Relaxed point defects in TaSb17Li6O48 (C2)

Each is one defect in a periodic cell, named by the atoms that it adds and removes. Nearby atoms may have rearranged, and its site needn't be the most stable one. Unless it was free, the lattice is the bulk crystal's, which may come from another functional.

O in place of one Sb atom (Li6O49Sb16Ta, charge -1, atomic moments summing to 1.7 μB), loosely relaxed in r2SCAN:
72
Lattice="0.3258 0 -9.308 -9.3143 0 -0.0091 -4.6572 9.2846 -0.0045" pbc="T T T"
Sb -4.317 1.426 -9.311
Sb -8.976 7.723 -9.309
Sb -4.363 7.666 -9.281
O -10.023 3.263 -8.649
O -5.259 3.083 -8.435
O -5.33 6.152 -8.425
O -9.959 6.342 -8.361
O -9.947 9.283 -8.425
O -5.252 9.251 -8.443
O -2.95 1.526 -7.894
O -7.606 4.569 -7.911
O -2.998 4.702 -7.866
O -7.634 7.814 -7.855
O -7.748 1.722 -7.791
O -12.379 7.69 -7.83
Sb -2.035 0.003 -7.026
Sb -11.346 6.221 -7.027
Li -6.791 6.203 -7.011
Li -11.421 9.276 -6.988
Sb -6.686 3.098 -6.937
Li -2.183 3.138 -6.907
O -1.166 1.533 -6.11
O -5.845 1.585 -6.062
O -5.818 4.591 -6.038
O -10.54 4.697 -6.039
O -10.558 7.708 -5.994
O -5.872 7.803 -6.031
O -3.569 0.021 -5.56
O -8.235 6.165 -5.605
O -12.877 9.276 -5.593
O -8.234 3.129 -5.53
O -3.525 3.098 -5.51
O -3.557 6.189 -5.508
Sb -9.129 1.474 -4.687
Sb -4.486 1.598 -4.664
Sb -9.122 7.666 -4.677
Sb -4.461 4.603 -4.623
Sb -9.16 4.728 -4.637
Sb -4.502 7.81 -4.644
O -10.061 3.089 -3.751
O -5.38 6.186 -3.751
O -10.039 9.28 -3.796
O -0.758 0.04 -3.731
O -5.374 3.096 -3.734
O -10.06 6.202 -3.705
O -7.712 1.483 -3.327
O -3.14 1.516 -3.257
O -7.762 4.7 -3.266
O -7.708 7.695 -3.334
O -12.44 7.799 -3.261
O -3.067 4.589 -3.186
Sb -2.317 2.999 -2.367
Li -6.819 3.119 -2.397
Sb -6.971 6.204 -2.254
Li -11.559 6.276 -2.321
Li -6.888 9.242 -2.307
Sb -11.543 9.279 -2.341
O -5.934 1.473 -1.481
O -5.967 4.699 -1.456
O -5.937 7.692 -1.471
O -10.658 7.81 -1.452
O -1.356 1.679 -1.387
O -10.812 4.534 -1.246
O -8.138 2.792 -1.027
O -3.764 3.069 -0.89
O -3.685 6.198 -0.862
O -8.357 6.304 -0.926
O -13.023 9.257 -0.887
O -8.333 9.259 -0.878
O -9.918 4.267 -0.215
Ta -9.138 1.69 -0.117
Sb -4.656 4.713 -0.004

O in place of one Sb atom (Li6O49Sb16Ta, charge -3), loosely relaxed in r2SCAN:
72
Lattice="0.3258 0 -9.308 -9.3143 0 -0.0091 -4.6572 9.2846 -0.0045" pbc="T T T"
Sb -4.337 4.728 -9.307
Sb -8.983 7.735 -9.312
Sb -4.352 7.7 -9.293
O -9.538 3.927 -9.082
O -5.211 3.075 -8.452
O -5.304 0.014 -8.45
O -5.323 6.196 -8.441
O -9.984 6.392 -8.381
O -5.268 9.249 -8.442
O -10.172 2.958 -8.348
O -2.99 1.499 -7.861
O -7.654 4.489 -7.898
O -3.015 4.73 -7.851
O -7.712 1.666 -7.844
O -12.373 7.72 -7.836
O -7.658 7.811 -7.843
Li -6.855 6.143 -7.087
Li -6.769 0.03 -7.002
Sb -6.738 3.139 -7.007
Sb -11.339 6.246 -7.046
Sb -6.692 9.28 -7.035
Li -2.196 3.146 -6.894
O -1.209 1.509 -6.067
O -5.858 1.638 -6.073
O -5.813 4.616 -6.052
O -10.555 4.728 -6.035
O -10.564 7.73 -5.992
O -5.89 7.799 -6.022
O -3.576 0.028 -5.554
O -8.243 6.195 -5.608
O -12.906 9.278 -5.618
O -8.244 3.106 -5.507
O -3.536 3.107 -5.543
O -3.56 6.221 -5.528
Sb -9.132 1.483 -4.686
Sb -4.494 1.625 -4.672
Sb -4.469 4.616 -4.653
Sb -9.148 4.728 -4.659
Sb -9.13 7.681 -4.671
Sb -4.5 7.812 -4.647
O -5.377 0.005 -3.794
O -10.053 3.093 -3.783
O -5.389 3.118 -3.753
O -5.387 6.209 -3.76
O -0.741 0.042 -3.718
O -10.045 6.202 -3.708
O -7.669 1.46 -3.386
O -3.133 1.596 -3.261
O -7.738 4.725 -3.294
O -7.713 7.719 -3.332
O -12.428 7.805 -3.271
O -3.095 4.611 -3.239
Li -6.788 3.132 -2.418
Sb -6.9 0.007 -2.326
Li -2.232 0.008 -2.296
Sb -2.262 3.076 -2.328
Sb -6.969 6.223 -2.26
Li -11.491 6.198 -2.229
O -5.859 1.457 -1.537
O -5.959 4.721 -1.468
O -5.929 7.708 -1.488
O -10.651 7.819 -1.466
O -1.378 1.647 -1.386
O -10.719 4.463 -1.313
O -8.064 2.697 -1.162
O -8.375 0 -0.89
O -3.761 3.086 -0.882
O -3.684 6.213 -0.856
O -8.348 6.337 -0.935
O -8.309 9.257 -0.863
Ta -9.152 1.789 -0.148
Sb -4.631 1.437 -0.013

O in place of one Sb atom (Li6O49Sb16Ta, charge -5), loosely relaxed in r2SCAN:
72
Lattice="0.3258 0 -9.308 -9.3143 0 -0.0091 -4.6572 9.2846 -0.0045" pbc="T T T"
Sb -4.366 4.741 -9.305
Sb -9.015 7.85 -9.252
Ta -9.661 1.679 -8.715
O -10.012 6.102 -8.573
O -5.254 6.258 -8.476
O -5.229 9.079 -8.454
O -5.208 0.188 -8.407
O -5.198 3.085 -8.434
O -2.573 1.697 -8.271
O -10.081 3.504 -8.285
O -7.524 4.619 -8.044
O -12.196 7.654 -7.956
O -7.857 7.57 -7.869
O -7.847 1.709 -7.824
O -3.092 4.709 -7.813
Li -6.735 6.225 -7.194
Li -6.682 0.016 -7.018
Sb -6.775 3.134 -7.041
Sb -11.344 6.155 -7.038
Li -2.207 3.011 -6.861
O -0.832 1.669 -6.428
O -5.765 4.588 -6.173
O -10.338 7.616 -6.234
O -6.06 1.696 -5.984
O -10.606 4.684 -5.982
O -5.754 7.384 -5.951
O -6.822 8.322 -5.79
O -8.084 5.916 -5.682
O -3.97 0.249 -5.63
O -12.782 9.164 -5.594
O -3.628 3.004 -5.544
O -8.163 3.233 -5.501
O -3.51 6.192 -5.516
Sb -8.673 7.677 -5.095
Sb -9.07 1.481 -4.883
Sb -4.456 4.566 -4.718
Sb -9.198 4.743 -4.615
Sb -4.433 7.794 -4.57
Sb -4.686 1.616 -4.539
O -9.916 6.398 -3.906
O -0.724 0.089 -3.83
O -10.063 3.052 -3.832
O -5.466 3.213 -3.703
O -5.329 6.085 -3.681
O -5.491 0.052 -3.649
O -3.027 4.591 -3.364
O -7.668 7.663 -3.353
O -7.784 1.516 -3.342
O -3.181 1.63 -3.219
O -7.853 4.672 -3.174
O -12.441 7.786 -3.176
Sb -2.22 3.097 -2.372
Li -11.446 6.249 -2.401
Li -2.233 0.005 -2.34
Sb -6.909 0.072 -2.267
Sb -6.913 6.181 -2.344
Li -7.064 3.059 -2.196
O -10.606 4.62 -1.585
O -5.947 7.66 -1.522
O -5.945 1.571 -1.406
O -1.498 1.684 -1.252
O -6.126 4.686 -1.342
O -10.713 7.824 -1.33
O -3.785 3.243 -1.014
O -8.432 6.198 -0.992
O -8.377 9.229 -0.996
O -8.368 -0.001 -0.931
O -3.697 6.143 -0.942
O -8.621 2.903 -0.749
Sb -4.455 1.513 -0.051
Sb -9.274 4.577 -0.117
Sb -4.575 7.72 -0.078

O in place of one Sb atom (Li6O49Sb16Ta, charge -2, atomic moments summing to 0.9 μB), loosely relaxed in r2SCAN:
72
Lattice="0.3258 0 -9.308 -9.3143 0 -0.0091 -4.6572 9.2846 -0.0045" pbc="T T T"
Sb -4.298 1.428 -9.309
Sb -4.351 4.709 -9.296
Sb -8.974 7.731 -9.305
Sb -4.345 7.666 -9.286
O -10.064 3.251 -8.682
O -5.282 0.004 -8.421
O -5.196 3.055 -8.448
O -5.314 6.181 -8.426
O -9.985 6.366 -8.373
O -5.261 9.234 -8.447
O -2.925 1.514 -7.894
O -7.606 4.519 -7.88
O -3.001 4.71 -7.858
O -7.764 1.674 -7.803
O -12.368 7.707 -7.829
O -7.642 7.806 -7.848
Li -6.84 6.126 -7.078
Li -6.76 0.016 -6.977
Sb -6.745 3.167 -6.992
Sb -11.349 6.23 -7.022
Sb -6.686 9.274 -7.027
Li -2.177 3.137 -6.902
O -1.168 1.517 -6.098
O -5.87 1.645 -6.087
O -5.786 4.607 -6.013
O -10.545 4.704 -6.039
O -10.555 7.718 -5.994
O -5.875 7.792 -6.026
O -3.582 0.023 -5.566
O -8.234 6.187 -5.596
O -12.879 9.273 -5.579
O -8.246 3.102 -5.468
O -3.504 3.097 -5.505
O -3.542 6.201 -5.495
Sb -9.131 1.476 -4.67
Sb -4.511 1.616 -4.694
Sb -9.149 4.728 -4.654
Sb -9.126 7.669 -4.668
Sb -4.459 4.598 -4.623
Sb -4.501 7.805 -4.638
O -5.391 0.002 -3.803
O -0.759 0.034 -3.725
O -10.073 3.093 -3.741
O -5.371 3.095 -3.717
O -10.059 6.196 -3.71
O -5.37 6.194 -3.736
O -7.712 1.472 -3.312
O -3.158 1.516 -3.274
O -7.759 4.71 -3.265
O -7.712 7.706 -3.327
O -12.436 7.799 -3.254
O -3.067 4.59 -3.186
Sb -2.32 2.989 -2.373
Li -6.819 3.12 -2.392
Sb -6.969 6.211 -2.253
Li -11.555 6.264 -2.307
Li -6.892 9.248 -2.31
Sb -11.537 9.28 -2.336
O -5.918 1.466 -1.481
O -5.968 4.703 -1.457
O -5.929 7.694 -1.474
O -10.651 7.809 -1.454
O -1.365 1.66 -1.399
O -10.763 4.531 -1.28
O -8.148 2.775 -1.046
O -3.745 3.075 -0.899
O -3.68 6.183 -0.856
O -8.362 6.327 -0.94
O -13.019 9.255 -0.893
O -8.322 9.257 -0.878
O -9.932 4.282 -0.174
Ta -9.135 1.688 -0.11

O in place of one Sb atom (Li6O49Sb16Ta, charge -4, atomic moments summing to 0.9 μB), loosely relaxed in r2SCAN:
72
Lattice="0.3258 0 -9.308 -9.3143 0 -0.0091 -4.6572 9.2846 -0.0045" pbc="T T T"
Sb -8.983 7.85 -9.247
Ta -9.583 1.67 -8.814
O -9.995 6.119 -8.528
O -5.28 6.226 -8.475
O -5.236 9.1 -8.468
O -5.189 0.168 -8.392
O -5.206 3.084 -8.447
O -2.562 1.68 -8.281
O -10.064 3.45 -8.304
O -7.564 4.608 -7.988
O -12.231 7.648 -7.96
O -7.771 7.579 -7.92
O -7.803 1.688 -7.842
O -3.084 4.694 -7.841
Li -6.737 0.016 -7.053
Li -6.81 6.211 -7.131
Sb -6.748 3.107 -7.047
Sb -11.381 6.151 -7.049
Li -2.16 3.018 -6.918
O -0.8 1.737 -6.389
O -5.803 4.597 -6.15
O -6.321 8.736 -6.214
O -10.524 7.642 -6.121
O -5.691 7.56 -6.085
O -5.952 1.634 -6.045
O -10.569 4.708 -6.01
O -3.589 3.007 -5.589
O -8.207 6.173 -5.567
O -12.77 9.186 -5.562
O -3.784 0.04 -5.486
O -8.108 3.23 -5.488
O -3.538 6.159 -5.523
Sb -9.087 1.48 -4.842
Sb -4.473 4.535 -4.719
Sb -9.15 7.702 -4.716
Sb -4.574 1.578 -4.625
Sb -9.167 4.732 -4.649
Sb -4.395 7.787 -4.554
O -0.731 0.049 -3.81
O -10.049 3.08 -3.821
O -5.444 3.121 -3.753
O -5.387 6.11 -3.763
O -10.077 6.246 -3.75
O -10.152 9.266 -3.69
O -7.78 1.497 -3.318
O -3.077 4.581 -3.346
O -7.733 7.673 -3.335
O -3.146 1.617 -3.248
O -7.834 4.679 -3.212
O -12.426 7.775 -3.148
Li -2.222 0.009 -2.351
Sb -2.225 3.104 -2.373
Sb -6.924 6.182 -2.352
Li -11.518 6.215 -2.299
Sb -6.941 0.067 -2.215
Li -7.042 3.056 -2.219
O -10.648 4.606 -1.526
O -5.96 7.654 -1.537
O -5.939 1.549 -1.416
O -6.11 4.68 -1.387
O -1.466 1.676 -1.303
O -10.716 7.827 -1.312
O -3.794 3.221 -1.025
O -8.444 6.18 -1.005
O -8.384 9.231 -1.027
O -8.41 0.017 -0.9
O -3.718 6.15 -0.943
O -8.591 2.925 -0.765
Sb -9.276 4.581 -0.097
Sb -4.62 7.703 -0.067
Sb -4.444 1.497 -0.045
Sb -4.699 4.727 -0.015

Li in place of one O atom (Li7O47Sb17Ta, charge +1), loosely relaxed in r2SCAN:
72
Lattice="0.3258 0 -9.308 -9.3143 0 -0.0091 -4.6572 9.2846 -0.0045" pbc="T T T"
Sb -4.378 1.457 -9.293
Sb -4.371 7.636 -9.257
Sb -9.052 4.541 -9.145
Li -1.91 2.915 -8.938
O -0.502 0.009 -8.47
O -5.217 3.088 -8.413
O -9.891 6.311 -8.374
O -9.897 9.274 -8.354
O -5.244 6.128 -8.344
O -2.872 1.562 -7.962
O -7.739 1.781 -7.967
O -2.843 4.621 -7.969
O -7.483 4.614 -7.894
O -12.299 7.674 -7.87
O -7.558 7.83 -7.94
Sb -1.965 0.019 -7.071
Sb -6.697 3.128 -6.953
Sb -11.384 6.2 -6.982
Li -6.71 6.2 -6.979
Li -11.377 9.25 -6.948
Li -2.151 3.126 -6.603
O -1.16 1.53 -6.096
O -5.853 1.602 -6.084
O -10.462 4.682 -6.11
O -5.835 7.808 -6.083
O -5.861 4.603 -6
O -10.53 7.692 -6.029
O -8.185 0.01 -5.571
O -3.546 0.014 -5.562
O -8.176 6.191 -5.615
O -3.592 6.16 -5.558
O -8.212 3.085 -5.532
O -3.58 3.12 -5.53
Sb -9.129 1.459 -4.663
Sb -4.449 1.605 -4.678
Sb -9.098 4.727 -4.679
Sb -9.1 7.653 -4.695
Sb -4.481 7.798 -4.668
Sb -4.537 4.583 -4.598
O -5.351 0.01 -3.785
O -10.026 3.09 -3.804
O -10.043 6.175 -3.765
O -5.406 6.22 -3.755
O -5.405 3.026 -3.714
O -5.42 9.28 -3.74
O -3.146 4.622 -3.257
O -7.723 4.686 -3.287
O -12.377 7.729 -3.328
O -7.847 1.442 -3.151
O -3.055 1.597 -3.244
O -7.79 7.677 -3.231
Li -6.825 3.115 -2.405
Sb -2.22 3.138 -2.413
Sb -11.492 9.188 -2.409
Li -11.536 6.165 -2.318
Sb -6.938 6.174 -2.287
Li -6.93 9.232 -2.344
O -10.605 7.755 -1.453
O -10.72 4.577 -1.445
O -5.983 4.683 -1.44
O -6.075 7.661 -1.358
O -6.194 1.43 -1.293
O -1.318 1.857 -1.143
O -8.249 3.196 -1.022
O -12.997 9.11 -0.996
O -3.742 0.043 -0.94
O -3.748 3.066 -0.883
O -3.719 6.203 -0.888
O -8.427 6.139 -0.83
Ta -8.859 1.6 -0.382
Sb -4.646 4.713 -0.015
Sb -9.28 7.811 -0.01

Li in place of one O atom (Li7O47Sb17Ta, charge +3), loosely relaxed in r2SCAN:
72
Lattice="0.3258 0 -9.308 -9.3143 0 -0.0091 -4.6572 9.2846 -0.0045" pbc="T T T"
Sb -4.446 1.498 -9.241
Sb -4.387 7.61 -9.234
Li -1.952 2.943 -8.945
O -0.447 0.049 -8.517
O -9.822 6.259 -8.454
O -5.293 3.131 -8.421
O -5.285 6.088 -8.351
O -9.912 9.271 -8.315
O -2.894 1.578 -7.956
O -7.822 1.81 -8.02
O -2.82 4.577 -7.992
O -7.508 7.86 -8.005
O -7.816 4.538 -7.792
O -12.304 7.619 -7.844
Sb -1.951 0.052 -7.081
Sb -11.362 6.141 -6.999
Sb -6.756 3.096 -6.928
Li -6.71 6.227 -6.949
Li -11.369 9.205 -6.917
Li -2.148 3.114 -6.583
O -5.736 7.832 -6.181
O -1.145 1.547 -6.093
O -5.831 1.589 -6.134
O -10.404 4.643 -6.149
O -10.513 7.638 -6.052
O -5.908 4.582 -6.019
O -3.543 0.009 -5.585
O -3.565 6.108 -5.567
O -8.149 6.209 -5.602
O -8.116 0.084 -5.505
O -8.196 3.046 -5.455
O -3.575 3.127 -5.535
Sb -4.44 1.591 -4.7
Sb -9.069 4.731 -4.686
Sb -9.107 7.652 -4.692
Sb -4.414 7.805 -4.74
Sb -9.174 1.458 -4.603
Sb -4.525 4.565 -4.611
O -5.372 0.027 -3.79
O -10.04 6.15 -3.759
O -5.359 6.22 -3.814
O -5.438 9.217 -3.783
O -5.397 3.012 -3.722
O -10.03 3.119 -3.733
O -12.345 7.712 -3.371
O -3.018 1.575 -3.274
O -7.711 4.716 -3.276
O -7.775 7.704 -3.262
O -3.127 4.592 -3.189
O -7.998 1.425 -2.958
Li -6.825 3.142 -2.405
Sb -2.235 3.088 -2.369
Sb -6.825 6.229 -2.395
Sb -11.501 9.155 -2.405
Li -6.938 9.229 -2.356
Li -11.572 6.177 -2.312
O -5.986 4.71 -1.459
O -10.569 7.74 -1.469
O -6.049 7.689 -1.374
O -6.375 1.426 -1.169
O -1.262 1.859 -1.089
O -10.803 4.471 -1.094
O -3.826 0.147 -0.976
O -8.321 3.283 -0.952
O -12.957 8.987 -0.983
O -3.784 3.044 -0.883
O -3.724 6.199 -0.884
O -8.325 6.292 -0.937
Ta -8.777 1.487 -0.458
Sb -9.158 4.783 -0.096
Sb -4.645 4.715 -0.034
Sb -9.267 7.896 -0.023

Li in place of one O atom (Li7O47Sb17Ta, charge -1), loosely relaxed in r2SCAN:
72
Lattice="0.3258 0 -9.308 -9.3143 0 -0.0091 -4.6572 9.2846 -0.0045" pbc="T T T"
Sb -4.385 1.445 -9.278
Sb -4.519 7.691 -9.145
O -9.842 2.91 -8.734
O -5.299 3.104 -8.474
O -9.949 6.173 -8.466
O -5.364 6.015 -8.391
O -9.994 9.212 -8.446
O -7.719 1.675 -8.009
O -2.934 4.638 -7.96
O -3.099 1.513 -7.855
O -7.696 7.691 -7.908
O -7.772 4.494 -7.834
O -12.341 7.604 -7.783
Sb -6.574 9.234 -7.191
Li -9.337 2.542 -7.069
Sb -6.679 3.069 -7.001
Li -2.378 3.075 -6.977
Sb -11.406 6.126 -6.983
Li -6.771 6.138 -6.98
Li -11.417 9.212 -6.998
O -5.818 1.546 -6.156
O -10.44 4.581 -6.182
O -10.518 7.633 -6.068
O -5.832 7.697 -6.053
O -1.171 1.543 -6.004
O -5.893 4.554 -6.033
O -3.566 3.101 -5.556
O -8.202 6.151 -5.613
O -8.198 9.243 -5.575
O -8.197 0.037 -5.496
O -8.225 3.011 -5.539
O -3.548 6.08 -5.508
Sb -4.44 1.55 -4.731
Sb -9.131 4.686 -4.697
Sb -9.129 7.633 -4.712
Sb -4.475 7.753 -4.697
Sb -4.539 4.525 -4.616
Sb -9.229 1.419 -4.529
O -5.422 0.004 -3.804
O -5.444 2.971 -3.791
O -10.08 3.121 -3.754
O -10.101 6.13 -3.813
O -5.4 6.16 -3.781
O -5.462 9.166 -3.725
O -3.099 1.561 -3.283
O -7.732 4.665 -3.333
O -7.841 7.646 -3.261
O -12.402 7.722 -3.322
O -3.199 4.552 -3.197
O -7.956 1.462 -3.014
Li -6.777 3.112 -2.436
Sb -6.914 6.158 -2.36
Sb -11.52 9.175 -2.366
Li -6.932 9.213 -2.36
Sb -2.285 3.06 -2.328
Li -11.603 6.154 -2.339
O -1.2 1.595 -1.539
O -5.93 4.669 -1.531
O -10.585 7.709 -1.497
O -10.72 4.573 -1.435
O -6.115 7.627 -1.421
O -6.16 1.459 -1.329
O -8.209 3.334 -1.065
O -3.728 0.019 -0.91
O -3.757 3.036 -0.908
O -8.416 6.134 -0.91
O -12.965 9.17 -0.937
O -3.774 6.292 -0.838
Ta -8.888 1.712 -0.515
Sb -4.636 4.725 -0.061
Sb -9.376 4.604 -0.018
Sb -9.302 7.783 -0.025

Li in place of one O atom (Li7O47Sb17Ta, charge +2, atomic moments summing to 0.8 μB), loosely relaxed in r2SCAN:
72
Lattice="0.3258 0 -9.308 -9.3143 0 -0.0091 -4.6572 9.2846 -0.0045" pbc="T T T"
Sb -4.423 1.483 -9.259
Sb -8.934 4.677 -9.291
Sb -4.387 7.623 -9.241
Li -1.935 2.95 -8.953
O -0.468 0.027 -8.494
O -5.26 3.114 -8.413
O -9.862 6.311 -8.408
O -5.267 6.1 -8.348
O -9.906 9.275 -8.327
O -2.878 1.582 -7.966
O -7.799 1.803 -8.006
O -2.821 4.594 -7.994
O -7.523 7.854 -7.982
O -12.306 7.643 -7.855
O -7.654 4.573 -7.8
Sb -1.95 0.045 -7.086
Sb -11.37 6.17 -6.997
Sb -6.726 3.106 -6.929
Li -6.699 6.228 -6.946
Li -11.37 9.215 -6.921
Li -2.145 3.12 -6.591
O -1.152 1.544 -6.093
O -5.837 1.588 -6.116
O -10.422 4.659 -6.139
O -5.771 7.83 -6.143
O -5.879 4.59 -6.001
O -10.523 7.663 -6.035
O -3.541 0.007 -5.577
O -3.571 6.132 -5.564
O -8.156 6.209 -5.603
O -8.141 0.058 -5.528
O -8.197 3.055 -5.482
O -3.571 3.117 -5.533
Sb -4.44 1.589 -4.693
Sb -9.076 4.729 -4.69
Sb -9.107 7.652 -4.689
Sb -4.44 7.801 -4.714
Sb -9.159 1.459 -4.624
Sb -4.524 4.573 -4.605
O -5.365 0.022 -3.785
O -10.03 3.108 -3.763
O -10.042 6.154 -3.765
O -5.382 6.225 -3.784
O -5.431 9.239 -3.766
O -5.395 3.008 -3.722
O -12.357 7.721 -3.359
O -3.027 1.57 -3.262
O -7.711 4.701 -3.29
O -3.14 4.601 -3.223
O -7.786 7.69 -3.244
O -7.943 1.433 -3.027
Li -6.823 3.135 -2.418
Sb -2.234 3.1 -2.393
Sb -11.497 9.167 -2.408
Li -6.942 9.218 -2.356
Li -11.573 6.178 -2.328
Sb -6.872 6.201 -2.349
O -5.977 4.695 -1.458
O -10.584 7.745 -1.467
O -6.07 7.675 -1.363
O -10.812 4.506 -1.252
O -6.327 1.425 -1.2
O -1.266 1.868 -1.087
O -3.802 0.105 -0.963
O -8.277 3.267 -0.989
O -12.977 9.026 -0.998
O -3.778 3.044 -0.89
O -8.379 6.204 -0.886
O -3.729 6.206 -0.892
Ta -8.78 1.538 -0.447
Sb -4.644 4.714 -0.03
Sb -9.276 7.858 -0.014

Li in place of one Ta atom (Li7O48Sb17, charge -4), loosely relaxed in r2SCAN:
72
Lattice="0.3258 0 -9.308 -9.3143 0 -0.0091 -4.6572 9.2846 -0.0045" pbc="T T T"
Sb -8.986 4.356 -9.315
Sb -8.988 7.775 -9.315
Sb -4.33 7.753 -9.312
O -5.207 3.114 -8.44
O -9.906 6.202 -8.442
O -5.288 6.221 -8.433
O -5.283 9.189 -8.398
O -9.958 9.269 -8.448
O -10.013 3.191 -8.319
O -3.022 1.47 -7.852
O -7.604 1.639 -7.879
O -7.6 4.633 -7.883
O -3.025 4.724 -7.851
O -12.29 7.676 -7.874
O -7.683 7.774 -7.85
Li -6.804 0.069 -7.055
Sb -6.779 3.065 -7.045
Li -2.048 3.095 -7.027
Sb -11.368 6.195 -7.025
Li -6.747 6.17 -7.004
Sb -6.679 9.265 -7.049
O -5.861 4.556 -6.072
O -10.532 7.688 -6.056
O -1.248 1.467 -6.011
O -5.828 1.598 -6.045
O -10.564 4.728 -6.016
O -5.902 7.765 -6.011
O -3.543 3.099 -5.574
O -8.236 6.196 -5.592
O -12.899 9.276 -5.606
O -8.229 9.264 -5.552
O -8.244 3.107 -5.512
O -3.59 6.185 -5.54
Sb -9.149 1.475 -4.663
Sb -4.492 1.615 -4.658
Sb -4.493 4.551 -4.658
Sb -9.15 4.717 -4.663
Sb -9.149 7.683 -4.662
Sb -4.492 7.802 -4.657
O -10.055 3.107 -3.812
O -5.394 6.186 -3.774
O -10.069 9.264 -3.773
O -5.441 3.1 -3.742
O -10.063 6.196 -3.733
O -5.398 9.278 -3.718
O -7.737 1.468 -3.303
O -3.155 1.598 -3.273
O -7.735 4.73 -3.309
O -7.767 7.689 -3.269
O -12.397 7.766 -3.312
O -3.124 4.556 -3.244
Li -2.185 0.07 -2.257
Li -6.939 3.099 -2.288
Sb -2.205 3.065 -2.272
Li -11.552 6.17 -2.321
Sb -6.931 6.197 -2.3
Sb -11.62 9.266 -2.275
O -5.964 1.472 -1.464
O -5.959 4.725 -1.464
O -6.009 7.676 -1.451
O -10.619 7.773 -1.473
O -1.388 1.637 -1.431
O -10.695 4.632 -1.444
O -8.285 3.186 -1.004
O -3.776 3.114 -0.876
O -8.393 6.2 -0.882
O -3.698 6.221 -0.882
O -13.019 9.19 -0.928
O -8.347 9.267 -0.88
Sb -4.655 1.471 -0.004
Li -9.308 1.642 -0.02
Sb -4.655 4.75 -0.004

Li in place of one Ta atom (Li7O48Sb17, charge -3, atomic moments summing to 0.8 μB), loosely relaxed in r2SCAN:
72
Lattice="0.3258 0 -9.308 -9.3143 0 -0.0091 -4.6572 9.2846 -0.0045" pbc="T T T"
Sb -8.987 4.433 -9.316
Sb -8.987 7.786 -9.316
O -5.211 3.117 -8.438
O -9.902 6.187 -8.445
O -5.28 6.214 -8.42
O -5.278 9.191 -8.4
O -9.958 9.275 -8.443
O -9.992 3.159 -8.346
O -3.01 1.478 -7.861
O -7.621 1.683 -7.907
O -7.617 4.618 -7.896
O -2.997 4.71 -7.871
O -12.281 7.67 -7.883
O -7.683 7.773 -7.855
Li -6.817 0.069 -7.068
Sb -6.759 3.071 -7.022
Li -2.064 3.088 -7.011
Sb -11.377 6.194 -7.015
Li -6.75 6.177 -7.005
Sb -6.677 9.265 -7.05
O -5.864 4.566 -6.075
O -10.522 7.682 -6.065
O -1.238 1.477 -6.024
O -5.834 1.596 -6.05
O -10.541 4.712 -6.046
O -5.9 7.767 -6.012
O -3.547 3.099 -5.57
O -8.224 6.191 -5.582
O -12.896 9.281 -5.605
O -8.229 9.268 -5.55
O -8.242 3.109 -5.517
O -3.589 6.179 -5.54
Sb -9.149 1.475 -4.663
Sb -4.493 1.608 -4.658
Sb -4.493 4.553 -4.658
Sb -9.15 4.72 -4.663
Sb -9.15 7.68 -4.663
Sb -4.493 7.805 -4.657
O -10.057 3.109 -3.808
O -5.396 6.179 -3.775
O -10.07 9.269 -3.775
O -5.438 3.099 -3.745
O -10.077 6.191 -3.744
O -5.403 9.282 -3.719
O -7.747 1.477 -3.291
O -3.151 1.597 -3.266
O -7.759 4.713 -3.279
O -7.777 7.683 -3.26
O -12.4 7.768 -3.311
O -3.122 4.567 -3.241
Li -6.922 3.09 -2.306
Sb -2.226 3.072 -2.295
Li -11.55 6.178 -2.321
Sb -6.922 6.195 -2.31
Sb -11.622 9.265 -2.274
Li -2.17 0.071 -2.245
O -5.976 1.48 -1.455
O -10.618 7.773 -1.468
O -1.36 1.685 -1.411
O -10.679 4.619 -1.432
O -5.991 4.709 -1.442
O -6.019 7.671 -1.442
O -8.308 3.155 -0.979
O -3.772 3.116 -0.877
O -8.397 6.186 -0.879
O -3.707 6.214 -0.896
O -13.023 9.192 -0.924
O -8.344 9.275 -0.884
Sb -4.655 1.472 -0.004
Li -9.309 1.597 -0.012
Sb -4.655 4.754 -0.004
Sb -4.656 7.745 -0.004

Li in place of one Sb atom (Li7O48Sb16Ta, charge -4), loosely relaxed in r2SCAN:
72
Lattice="0.3258 0 -9.308 -9.3143 0 -0.0091 -4.6572 9.2846 -0.0045" pbc="T T T"
Ta -8.99 1.887 -9.314
Li -9 4.613 -9.306
Sb -4.333 4.72 -9.311
O -9.977 3.032 -8.364
O -5.21 3.074 -8.44
O -5.299 6.204 -8.443
O -9.94 6.274 -8.407
O -5.266 9.234 -8.426
O -9.943 9.256 -8.44
O -3.002 1.466 -7.867
O -7.608 1.587 -7.869
O -7.602 4.538 -7.888
O -3.021 4.712 -7.853
O -12.336 7.695 -7.854
O -7.655 7.789 -7.857
Li -6.808 6.113 -7.062
Sb -11.337 6.208 -7.057
Li -6.755 0.032 -7.013
Sb -6.771 3.122 -7.033
Li -2.055 3.103 -7.021
Sb -6.702 9.26 -7.029
O -5.854 1.631 -6.063
O -1.233 1.462 -6.032
O -5.832 4.594 -6.043
O -10.562 4.717 -6.024
O -10.556 7.706 -6.021
O -5.885 7.774 -6.035
O -3.547 3.089 -5.573
O -8.246 6.192 -5.6
O -12.89 9.276 -5.597
O -3.586 0.004 -5.545
O -8.246 3.082 -5.512
O -3.574 6.206 -5.549
Sb -9.149 1.467 -4.665
Sb -4.494 1.629 -4.658
Sb -4.492 4.577 -4.659
Sb -9.152 4.712 -4.659
Sb -9.149 7.675 -4.664
Sb -4.493 7.79 -4.657
O -5.399 0.002 -3.774
O -10.055 3.078 -3.813
O -5.413 6.205 -3.766
O -5.44 3.091 -3.744
O -10.056 6.197 -3.726
O -5.409 9.28 -3.731
O -7.747 1.461 -3.291
O -3.134 1.631 -3.254
O -3.154 4.592 -3.273
O -7.741 4.718 -3.298
O -7.74 7.707 -3.309
O -12.418 7.775 -3.288
Li -2.232 0.033 -2.305
Li -6.931 3.102 -2.296
Sb -2.217 3.121 -2.283
Li -11.491 6.114 -2.267
Sb -6.964 6.209 -2.268
Sb -11.598 9.261 -2.297
O -5.976 1.465 -1.456
O -5.969 4.712 -1.461
O -5.959 7.695 -1.475
O -10.649 7.789 -1.465
O -1.393 1.584 -1.435
O -10.687 4.535 -1.448
O -8.32 3.008 -0.968
O -3.777 3.077 -0.876
O -3.687 6.199 -0.873
O -8.357 6.279 -0.918
O -13.034 9.235 -0.901
O -8.355 9.253 -0.887
Sb -4.654 1.441 -0.006
Sb -9.313 7.717 -0.009
Sb -4.654 7.702 -0.006
